Relaxed structures: Ag2Cu2TiS4

In Ag2Cu2TiS4, every Cu atom was replaced by Li or Hg. Each began in the structure of Ag2Cu2TiS4, and the atoms and the lattice relaxed within its symmetry.

Ag2Cu2TiS4 (I-42m), relaxed in LDA (VASP):
{"group": "I-42m", "cell": {"a": 5.403, "c": 11.354}, "sites": [["Ag", "4e", 0, 0, 0.2524], ["Cu", "4c", 0, 0.5, 0], ["S", "8i", 0.2491, 0.2491, 0.8906], ["Ti", "2a", 0, 0, 0]]}

Ag2Cu2TiS4 (I-42m), relaxed in TM (VASP):
{"group": "I-42m", "cell": {"a": 5.457, "c": 11.737}, "sites": [["Ag", "4e", 0, 0, 0.2488], ["Cu", "4c", 0, 0.5, 0], ["S", "8i", 0.2499, 0.2499, 0.8926], ["Ti", "2a", 0, 0, 0]]}

Ag2Li2TiS4 (I-42m), relaxed in PBEsol (Quantum ESPRESSO):
{"group": "I-42m", "cell": {"a": 5.857, "c": 10.594}, "sites": [["Ag", "4e", 0, 0, 0.2752], ["Li", "4c", 0, 0.5, 0], ["S", "8i", 0.2297, 0.2297, 0.8839], ["Ti", "2a", 0, 0, 0]]}

Ag2Li2TiS4 (I-42m), relaxed in LDA (VASP):
{"group": "I-42m", "cell": {"a": 5.78, "c": 10.476}, "sites": [["Ag", "4e", 0, 0, 0.2744], ["Li", "4c", 0, 0.5, 0], ["S", "8i", 0.2314, 0.2314, 0.8832], ["Ti", "2a", 0, 0, 0]]}

Ag2Li2TiS4 (I-42m), relaxed in r2SCAN (VASP):
{"group": "I-42m", "cell": {"a": 5.932, "c": 10.759}, "sites": [["Ag", "4e", 0, 0, 0.2768], ["Li", "4c", 0, 0.5, 0], ["S", "8i", 0.2278, 0.2278, 0.886], ["Ti", "2a", 0, 0, 0]]}

Ag2Hg2TiS4 (I-42m), unstable to distortion according to a learned potential, relaxed in LDA (VASP):
{"group": "I-42m", "cell": {"a": 6.515, "c": 8.715}, "sites": [["Ag", "4e", 0, 0, 0.3422], ["Hg", "4c", 0, 0.5, 0], ["S", "8i", 0.2049, 0.2049, 0.8512], ["Ti", "2a", 0, 0, 0]]}

Ag2Hg2TiS4 (I-42m), unstable to distortion according to a learned potential, relaxed in r2SCAN (VASP):
{"group": "I-42m", "cell": {"a": 6.766, "c": 8.967}, "sites": [["Ag", "4e", 0, 0, 0.3392], ["Hg", "4c", 0, 0.5, 0], ["S", "8i", 0.2012, 0.2012, 0.858], ["Ti", "2a", 0, 0, 0]]}

Ag2Hg2TiS4 (I-42m), unstable to distortion according to a learned potential, relaxed in TM (VASP):
{"group": "I-42m", "cell": {"a": 6.687, "c": 8.778}, "sites": [["Ag", "4e", 0, 0, 0.3432], ["Hg", "4c", 0, 0.5, 0], ["S", "8i", 0.2028, 0.2028, 0.8525], ["Ti", "2a", 0, 0, 0]]}

Ag2Hg2TiS4 (I-42m), unstable to distortion according to a learned potential, relaxed in HSE06 (VASP) (doubtful: it relaxed to a cell whose proportions differ from the given one's by over 8%):
{"group": "I-42m", "cell": {"a": 6.743, "c": 9.834}, "sites": [["Ag", "4e", 0, 0, 0.3008], ["Hg", "4c", 0, 0.5, 0], ["S", "8i", 0.2031, 0.2031, 0.8732], ["Ti", "2a", 0, 0, 0]]}
